Relaxed structures: I-42d AgInTe2(110) on P-4m2 InGaSb2(100) [zincblende (110)]

1 cell of AgInTe2(110) on 2 of InGaSb2(100), with [1-11] along [011]; the film is strained by +0.7% and −3.2% in the plane and +0.9% along its normal. The learned potential PET-MAD placed the film on the substrate, for up to three pairs of terminations. DFT then relaxed up to 6 Å on each side of the interface, with the rest of the substrate held and the rest of the film rigid, and the same atoms of each slab alone.

The interface (10 Ag, 10 Ga, 20 In, 20 Sb and 20 Te atoms), relaxed in r2SCAN+rVV10:
80
Lattice="4.4447 6.3882 0 -4.4447 6.3882 0 0 0 57.6" pbc="T T F"
Sb -2.229 4.46 6.913
Sb 2.215 4.46 6.913
In -0.007 5.939 7.664
In -0.007 12.327 7.664
Ga -2.217 3.246 9.296
Ga 2.228 3.246 9.296
Sb 0.003 1.752 9.356
Sb 0.003 8.14 9.356
In 0 0 11.573
Sb -2.222 4.681 11.573
Sb 2.222 4.681 11.573
In 0 6.388 11.573
Sb 0 1.708 13.796
Ga -2.222 3.194 13.796
Ga 2.222 3.194 13.796
Sb 0 8.096 13.796
In 0 0 16.018
Sb -2.222 4.681 16.018
Sb 2.222 4.681 16.018
In 0 6.388 16.018
Sb 0 1.708 18.24
Ga -2.222 3.194 18.24
Ga 2.222 3.194 18.24
Sb 0 8.096 18.24
In 0 0 20.462
Sb -2.222 4.681 20.462
Sb 2.222 4.681 20.462
In 0 6.388 20.462
Sb -0.009 1.702 22.687
Ga 2.208 3.194 22.665
Sb -0.011 8.092 22.688
Ga 2.216 9.587 22.681
Sb -2.26 4.697 24.895
Sb 2.232 4.696 24.861
In -0.011 6.38 24.908
In -0.019 0.068 24.963
Ga 2.102 3.159 27.011
Ga 2.284 9.478 27.014
Sb -0.044 8.123 27.121
Sb -0.005 1.602 27.28
Te -2.263 4.632 29.282
Te 2.237 4.585 29.257
In 0.061 6.326 29.258
Ag -0.058 12.687 29.357
In 2.198 9.384 31.634
Ag -2.229 9.522 31.586
Te 0.042 1.399 31.672
Te -0.074 7.767 31.664
Te 2.166 4.577 33.945
Ag -0.037 6.232 33.939
Te -2.221 4.552 33.977
In -0.02 12.598 33.961
Te -0.059 1.385 36.286
Te 0.001 7.744 36.251
In -2.243 9.402 36.27
Ag 2.181 9.43 36.288
Te -2.278 4.577 38.58
Te 2.223 4.552 38.612
In -0.02 6.21 38.596
Ag -0.037 12.62 38.574
Te 0.001 1.356 40.887
Te -0.06 7.773 40.922
Ag -2.263 9.43 40.923
In 2.202 9.402 40.906
Te -2.221 4.552 43.248
Te 2.166 4.577 43.216
Ag -0.037 6.232 43.21
In -0.02 12.598 43.231
Te 0.001 7.744 45.522
In -2.243 9.402 45.541
Te -0.059 1.385 45.557
Ag 2.181 9.43 45.559
Te -2.471 4.64 47.812
Te 2.293 4.701 47.771
In -0.115 6.115 47.816
Ag -0.089 0.312 48.139
In 2.325 8.806 49.441
Ag -2.428 8.919 49.363
Te -0.068 7.615 50.166
Te -0.001 1.317 50.692

The strained slab of I-42d AgInTe2(110) alone (10 Ag, 10 In and 20 Te atoms), relaxed in r2SCAN+rVV10:
40
Lattice="4.4447 6.3882 0 -4.4447 6.3882 0 0 0 35.84" pbc="T T F"
Te 2.181 4.543 6.979
Te -2.307 4.441 7.508
In 0.075 5.675 8.194
Ag -0.215 12.102 8.285
Ag 2.15 3.514 9.519
Te 0.056 1.498 9.878
Te -0.254 7.857 9.863
In 2.113 9.337 9.852
Te -2.229 4.571 12.143
Te 2.159 4.596 12.112
Ag -0.045 6.251 12.105
In -0.028 12.618 12.127
Te -0.006 7.763 14.418
In -2.251 9.421 14.437
Te -0.067 1.404 14.453
Ag 2.173 9.449 14.454
Te -2.286 4.596 16.747
Ag -0.045 12.639 16.741
Te 2.216 4.571 16.779
In -0.028 6.23 16.763
Te -0.006 1.375 19.053
Te -0.067 7.792 19.088
Ag -2.271 9.449 19.09
In 2.194 9.421 19.072
Te -2.229 4.571 21.414
Te 2.159 4.596 21.383
Ag -0.045 6.251 21.376
In -0.028 12.618 21.398
Te -0.067 1.404 23.724
Te -0.006 7.763 23.689
In -2.251 9.421 23.708
Ag 2.173 9.449 23.725
Te 2.285 4.721 25.937
Te -2.479 4.66 25.979
In -0.123 6.134 25.983
Ag -0.097 0.332 26.305
Ag -2.436 8.938 27.53
In 2.317 8.825 27.608
Te -0.076 7.634 28.332
Te -0.009 1.337 28.859

The interface (10 Ag, 10 Ga, 20 In, 20 Sb and 20 Te atoms), relaxed in r2SCAN+rVV10:
80
Lattice="4.4447 6.3882 0 -4.4447 6.3882 0 0 0 57.6" pbc="T T F"
Sb -0.003 1.559 6.8
Sb -0.003 7.947 6.8
Ga -2.225 9.146 7.661
Ga 2.219 9.146 7.661
In 0.003 0.08 9.233
In 0.003 6.468 9.233
Sb -2.223 4.735 9.393
Sb 2.222 4.735 9.393
Sb 0 1.708 11.561
Ga -2.222 3.194 11.561
Ga 2.222 3.194 11.561
Sb 0 8.096 11.561
In 0 0 13.783
Sb -2.222 4.681 13.783
Sb 2.222 4.681 13.783
In 0 6.388 13.783
Sb 0 1.708 16.006
Ga -2.222 3.194 16.006
Ga 2.222 3.194 16.006
Sb 0 8.096 16.006
In 0 0 18.228
Sb -2.222 4.681 18.228
Sb 2.222 4.681 18.228
In 0 6.388 18.228
Sb 0 1.708 20.45
Ga -2.222 3.194 20.45
Ga 2.222 3.194 20.45
Sb 0 8.096 20.45
Sb -2.225 4.694 22.641
In -0.001 0.026 22.7
Sb 2.219 4.691 22.653
In -0.006 6.409 22.688
Ga -2.222 9.575 24.84
Sb -0.024 1.742 24.929
Ga -2.232 3.271 24.869
Sb 0.016 8.127 24.903
Sb 2.199 4.72 27.016
Sb -2.21 4.574 27.14
In -4.364 6.3 27.05
In -0.098 6.355 27.059
In -2.135 9.481 29.302
Ag 2.128 9.488 29.374
Te -0.039 1.453 29.488
Te 0.013 7.734 29.508
Te -2.188 4.539 31.741
Te 2.181 4.532 31.724
Ag -0.001 6.222 31.799
In -0.007 12.552 31.777
Te 0.011 1.354 34.09
Te -0.046 7.766 34.059
Ag -2.249 9.422 34.053
In 2.213 9.4 34.074
Te 2.234 4.545 36.365
Te -2.272 4.574 36.4
In -0.01 6.204 36.384
Ag -0.031 12.62 36.402
Te -0.046 1.378 38.694
Te 0.011 7.742 38.726
In -2.232 9.4 38.71
Ag 2.195 9.422 38.688
Te -2.211 4.545 41.001
Te 2.173 4.574 41.036
Ag -0.031 6.231 41.037
In -0.01 12.592 41.02
Te -0.046 7.766 43.33
Ag -2.249 9.422 43.324
In 2.213 9.4 43.345
Te 0.011 1.354 43.361
Te 2.234 4.545 45.636
Te -2.272 4.574 45.671
In -0.01 6.204 45.655
Ag -0.031 12.62 45.673
Te -0.239 1.442 47.926
Te 0.081 7.891 47.885
In -2.327 9.304 47.93
Ag -2.301 3.502 48.252
Ag -0.195 5.721 49.477
In 0.113 11.996 49.555
Te 2.164 4.417 50.28
Te -2.213 4.507 50.806
